Relaxed structures from a DFT study of Al(Me-amd) adsorbed on Rh(111)

They can include metastable forms and reference structures, such as a clean host or a free molecule. Learned potentials proposed many of the starting structures, and made any amorphous part.

A slab (AlC4H9N2Rh64), relaxed in rev-vdW-DF2 with the first 32 atoms held:
80
Lattice="10.7803 0 0 -5.3901 9.336 0 0 0 25" pbc="T T F"
Rh 0 1.556 6
Rh 2.695 1.556 6
Rh 5.39 1.556 6
Rh 8.085 1.556 6
Rh -1.347 3.89 6
Rh 1.347 3.89 6
Rh 4.043 3.89 6
Rh 6.738 3.89 6
Rh -2.695 6.224 6
Rh 0 6.224 6
Rh 2.695 6.224 6
Rh 5.39 6.224 6
Rh -4.043 8.558 6
Rh -1.348 8.558 6
Rh 1.348 8.558 6
Rh 4.043 8.558 6
Rh 1.347 0.778 8.2
Rh 4.043 0.778 8.2
Rh 6.738 0.778 8.2
Rh 9.433 0.778 8.2
Rh 0 3.112 8.2
Rh 2.695 3.112 8.2
Rh 5.39 3.112 8.2
Rh 8.085 3.112 8.2
Rh -1.347 5.446 8.2
Rh 1.347 5.446 8.2
Rh 4.043 5.446 8.2
Rh 6.738 5.446 8.2
Rh -2.695 7.78 8.2
Rh 0 7.78 8.2
Rh 2.695 7.78 8.2
Rh 5.39 7.78 8.2
Rh 2.689 0.007 10.363
Rh 5.383 0.004 10.372
Rh 8.081 0.008 10.36
Rh 10.777 0.002 10.386
Rh 1.345 2.332 10.366
Rh 4.033 2.335 10.373
Rh 6.733 2.337 10.374
Rh 9.424 2.334 10.359
Rh -0.006 4.67 10.367
Rh 2.689 4.671 10.37
Rh 5.385 4.676 10.373
Rh 8.078 4.673 10.372
Rh -1.355 7.006 10.368
Rh 1.343 7.006 10.367
Rh 4.043 7.006 10.366
Rh 6.728 7.004 10.363
Rh 2.69 1.564 12.54
Rh 5.378 1.561 12.539
Rh 8.065 1.568 12.539
Rh -1.355 3.895 12.536
Rh 1.338 3.898 12.538
Rh 4.034 3.895 12.537
Rh 6.728 3.898 12.539
Rh -2.704 6.226 12.539
Rh -0.007 6.228 12.532
Rh 2.684 6.229 12.538
Rh 5.381 6.224 12.54
Rh -1.353 8.565 12.539
Rh 1.339 8.562 12.536
Rh -0.019 1.603 12.551
Rh -4.005 8.537 12.571
Rh 3.993 8.551 12.553
Al -5.314 9.293 14.487
H 1.343 2.84 15.626
H 3.689 6.709 15.64
N 0.325 1.082 16.034
N 4.643 8.503 16.042
C 0.734 2.408 16.433
C 3.737 7.453 16.448
H -0.125 3.083 16.597
H 2.711 7.824 16.618
C 10.309 0.273 16.744
H 1.348 2.392 17.351
H 4.083 6.94 17.361
H 8.873 1.244 17.979
C 9.758 0.597 18.094
H 4.061 9.027 18.629
H -0.286 1.148 18.694

A slab (AlC4H9N2Rh64), relaxed in rev-vdW-DF2 with the first 32 atoms held:
80
Lattice="10.7803 0 0 -5.3901 9.336 0 0 0 25" pbc="T T F"
Rh 0 1.556 6
Rh 2.695 1.556 6
Rh 5.39 1.556 6
Rh 8.085 1.556 6
Rh -1.347 3.89 6
Rh 1.347 3.89 6
Rh 4.043 3.89 6
Rh 6.738 3.89 6
Rh -2.695 6.224 6
Rh 0 6.224 6
Rh 2.695 6.224 6
Rh 5.39 6.224 6
Rh -4.043 8.558 6
Rh -1.348 8.558 6
Rh 1.348 8.558 6
Rh 4.043 8.558 6
Rh 1.347 0.778 8.2
Rh 4.043 0.778 8.2
Rh 6.738 0.778 8.2
Rh 9.433 0.778 8.2
Rh 0 3.112 8.2
Rh 2.695 3.112 8.2
Rh 5.39 3.112 8.2
Rh 8.085 3.112 8.2
Rh -1.347 5.446 8.2
Rh 1.347 5.446 8.2
Rh 4.043 5.446 8.2
Rh 6.738 5.446 8.2
Rh -2.695 7.78 8.2
Rh 0 7.78 8.2
Rh 2.695 7.78 8.2
Rh 5.39 7.78 8.2
Rh 2.69 0.003 10.374
Rh 5.381 0 10.359
Rh 10.771 0.001 10.373
Rh 1.342 2.342 10.373
Rh 4.036 2.339 10.372
Rh 6.732 2.336 10.367
Rh 9.427 2.338 10.37
Rh 0.001 4.672 10.367
Rh 2.686 4.67 10.362
Rh 5.383 4.672 10.368
Rh 8.081 4.672 10.367
Rh -1.351 7.01 10.36
Rh 1.344 7.004 10.386
Rh 4.036 7.009 10.363
Rh 6.73 7.006 10.372
Rh 2.692 9.334 10.366
Rh -0.008 1.561 12.537
Rh 2.685 1.564 12.539
Rh 5.382 1.562 12.536
Rh 8.076 1.564 12.538
Rh -1.358 3.895 12.538
Rh 1.339 3.89 12.541
Rh 4.034 3.892 12.539
Rh 6.731 3.894 12.532
Rh -2.703 6.228 12.536
Rh 5.385 6.231 12.539
Rh -4.054 8.563 12.539
Rh -1.367 8.57 12.539
Rh 4.038 8.566 12.54
Rh -0.048 6.218 12.555
Rh 2.733 6.202 12.57
Rh 1.329 8.605 12.55
Al 1.432 6.966 14.487
H 8.14 0.497 15.6
H -0.358 4.403 15.673
N 1.71 8.093 16.028
N 0.623 6.186 16.053
C 7.538 0.077 16.419
C -0.287 5.148 16.478
H 6.694 0.766 16.596
H -1.305 5.531 16.667
C 0.921 7.29 16.752
H 8.169 0.051 17.325
H 0.07 4.633 17.387
H -0.574 8.132 18.012
C 0.392 7.609 18.112
H 0.22 6.695 18.693
H 1.077 8.27 18.658

A slab (AlC4H9N2Rh64), relaxed in rev-vdW-DF2 with the first 32 atoms held:
80
Lattice="10.7803 0 0 -5.3901 9.336 0 0 0 25" pbc="T T F"
Rh 0 1.556 6
Rh 2.695 1.556 6
Rh 5.39 1.556 6
Rh 8.085 1.556 6
Rh -1.347 3.89 6
Rh 1.347 3.89 6
Rh 4.043 3.89 6
Rh 6.738 3.89 6
Rh -2.695 6.224 6
Rh 0 6.224 6
Rh 2.695 6.224 6
Rh 5.39 6.224 6
Rh -4.043 8.558 6
Rh -1.348 8.558 6
Rh 1.348 8.558 6
Rh 4.043 8.558 6
Rh 1.347 0.778 8.2
Rh 4.043 0.778 8.2
Rh 6.738 0.778 8.2
Rh 9.433 0.778 8.2
Rh 0 3.112 8.2
Rh 2.695 3.112 8.2
Rh 5.39 3.112 8.2
Rh 8.085 3.112 8.2
Rh -1.347 5.446 8.2
Rh 1.347 5.446 8.2
Rh 4.043 5.446 8.2
Rh 6.738 5.446 8.2
Rh -2.695 7.78 8.2
Rh 0 7.78 8.2
Rh 2.695 7.78 8.2
Rh 5.39 7.78 8.2
Rh -0.002 0.005 10.374
Rh 2.685 0.005 10.375
Rh 5.38 0.004 10.37
Rh 8.082 0.003 10.37
Rh 1.342 2.331 10.378
Rh 4.044 2.341 10.351
Rh 6.731 2.337 10.373
Rh 9.422 2.341 10.353
Rh -0.002 4.667 10.372
Rh 2.688 4.667 10.371
Rh 5.384 4.67 10.373
Rh 8.08 4.671 10.371
Rh -1.356 7.009 10.373
Rh 1.341 7.005 10.366
Rh 4.037 7.007 10.371
Rh 6.733 6.999 10.354
Rh 5.382 1.562 12.535
Rh 8.075 1.559 12.534
Rh -1.356 3.896 12.535
Rh 4.035 3.896 12.534
Rh 6.73 3.896 12.538
Rh -2.705 6.231 12.536
Rh -0.01 6.227 12.536
Rh 2.683 6.229 12.534
Rh 5.383 6.228 12.535
Rh -1.354 8.56 12.55
Rh 1.338 8.561 12.534
Rh 4.025 8.559 12.549
Rh -0.043 1.566 12.555
Rh 2.721 1.577 12.566
Rh 1.337 3.9 12.55
Rh -4.061 8.538 12.554
Al 1.425 0.856 14.506
H -0.268 3.499 15.646
H -2.662 7.348 15.682
N 0.696 1.716 16.069
N -3.643 9.127 16.08
C -0.136 2.816 16.498
C -3.171 7.837 16.525
C 1.036 0.657 16.814
H -1.141 2.485 16.816
H -3.994 7.175 16.846
H 0.324 3.387 17.323
H -2.446 7.924 17.354
C 0.637 0.445 18.238
H 5.074 9.228 18.27
H 0.489 1.402 18.753
H -4.003 9.186 18.772

A slab (AlC4H9N2Rh64), relaxed in rev-vdW-DF2 with the first 32 atoms held:
80
Lattice="10.7803 0 0 -5.3901 9.336 0 0 0 25" pbc="T T F"
Rh 0 1.556 6
Rh 2.695 1.556 6
Rh 5.39 1.556 6
Rh 8.085 1.556 6
Rh -1.347 3.89 6
Rh 1.347 3.89 6
Rh 4.043 3.89 6
Rh 6.738 3.89 6
Rh -2.695 6.224 6
Rh 0 6.224 6
Rh 2.695 6.224 6
Rh 5.39 6.224 6
Rh -4.043 8.558 6
Rh -1.348 8.558 6
Rh 1.348 8.558 6
Rh 4.043 8.558 6
Rh 1.347 0.778 8.2
Rh 4.043 0.778 8.2
Rh 6.738 0.778 8.2
Rh 9.433 0.778 8.2
Rh 0 3.112 8.2
Rh 2.695 3.112 8.2
Rh 5.39 3.112 8.2
Rh 8.085 3.112 8.2
Rh -1.347 5.446 8.2
Rh 1.347 5.446 8.2
Rh 4.043 5.446 8.2
Rh 6.738 5.446 8.2
Rh -2.695 7.78 8.2
Rh 0 7.78 8.2
Rh 2.695 7.78 8.2
Rh 5.39 7.78 8.2
Rh 1.346 2.336 10.363
Rh 4.035 2.34 10.37
Rh 6.729 2.334 10.356
Rh 9.428 2.332 10.357
Rh -0.001 4.673 10.362
Rh 2.696 4.676 10.367
Rh 5.381 4.692 10.388
Rh 8.075 4.675 10.358
Rh -4.049 7.018 10.368
Rh -1.352 7.008 10.363
Rh 1.349 7.011 10.366
Rh 4.04 7.006 10.396
Rh -5.386 9.332 10.371
Rh -2.712 9.332 10.38
Rh -0.002 9.335 10.372
Rh 2.71 9.324 10.388
Rh 0 1.597 12.512
Rh 2.68 1.554 12.532
Rh 5.376 1.56 12.533
Rh 8.056 1.577 12.519
Rh -1.356 3.894 12.519
Rh 1.339 3.89 12.532
Rh 4.028 3.877 12.542
Rh 6.731 3.868 12.518
Rh -2.662 6.224 12.514
Rh -0.017 6.229 12.531
Rh -1.368 8.562 12.537
Rh 1.314 8.571 12.542
Rh 2.618 6.194 12.583
Rh 5.456 6.198 12.598
Rh 4.043 8.635 12.601
Rh -4.069 8.551 12.72
Al 3.77 6.852 14.519
N 5.69 6.646 14.671
C 5.933 8.101 14.661
N 4.552 8.618 14.674
H -0.523 1.362 15.021
H -3.134 5.869 15.016
H 8.599 0.763 15.28
H 6.293 4.739 15.275
C 9.662 0.51 15.408
C 6.611 5.783 15.403
H 1.59 0.386 15.621
H -2.917 8.188 15.618
C -3.914 8.636 15.725
H 9.878 0.385 16.484
H 6.612 6.033 16.479
H -4.298 8.412 16.74

A slab (AlC4H9N2Rh64), relaxed in rev-vdW-DF2 with the first 32 atoms held:
80
Lattice="10.7803 0 0 -5.3901 9.336 0 0 0 25" pbc="T T F"
Rh 0 1.556 6
Rh 2.695 1.556 6
Rh 5.39 1.556 6
Rh 8.085 1.556 6
Rh -1.347 3.89 6
Rh 1.347 3.89 6
Rh 4.043 3.89 6
Rh 6.738 3.89 6
Rh -2.695 6.224 6
Rh 0 6.224 6
Rh 2.695 6.224 6
Rh 5.39 6.224 6
Rh -4.043 8.558 6
Rh -1.348 8.558 6
Rh 1.348 8.558 6
Rh 4.043 8.558 6
Rh 1.347 0.778 8.2
Rh 4.043 0.778 8.2
Rh 6.738 0.778 8.2
Rh 9.433 0.778 8.2
Rh 0 3.112 8.2
Rh 2.695 3.112 8.2
Rh 5.39 3.112 8.2
Rh 8.085 3.112 8.2
Rh -1.347 5.446 8.2
Rh 1.347 5.446 8.2
Rh 4.043 5.446 8.2
Rh 6.738 5.446 8.2
Rh -2.695 7.78 8.2
Rh 0 7.78 8.2
Rh 2.695 7.78 8.2
Rh 5.39 7.78 8.2
Rh 0 0.006 10.378
Rh 2.687 0.005 10.371
Rh 5.383 0.003 10.37
Rh 8.085 0.003 10.37
Rh 1.342 2.331 10.378
Rh 4.042 2.341 10.353
Rh 6.734 2.336 10.373
Rh 9.421 2.341 10.352
Rh -0.002 4.666 10.37
Rh 2.687 4.667 10.373
Rh 5.385 4.671 10.371
Rh 8.081 4.67 10.373
Rh -1.354 7.007 10.37
Rh 1.342 7.005 10.366
Rh 4.039 7.01 10.373
Rh 6.731 6.999 10.353
Rh 5.381 1.561 12.534
Rh 8.075 1.56 12.535
Rh -1.357 3.897 12.535
Rh 4.036 3.894 12.535
Rh 6.728 3.896 12.539
Rh -2.704 6.23 12.535
Rh -0.005 6.227 12.534
Rh 2.687 6.229 12.537
Rh 5.383 6.228 12.535
Rh -1.349 8.559 12.548
Rh 1.342 8.561 12.534
Rh -0.044 1.582 12.574
Rh 2.717 1.563 12.55
Rh 1.339 3.9 12.55
Rh -4.037 8.535 12.551
Rh 4.03 8.56 12.55
Al 1.243 0.833 14.506
H 3.113 3.359 15.643
H 5.271 7.339 15.652
N 2.093 1.605 16.055
N -4.434 9.063 16.057
C 3.037 2.621 16.455
C 5.884 7.756 16.464
H 4.049 2.214 16.626
H -4.065 7.052 16.646
C 1.778 0.513 16.764
H 2.712 3.152 17.366
H 5.258 7.804 17.372
H -2.158 8.914 18.004
C 2.319 0.184 18.117
H 2.584 1.093 18.67
H -3.793 8.932 18.697
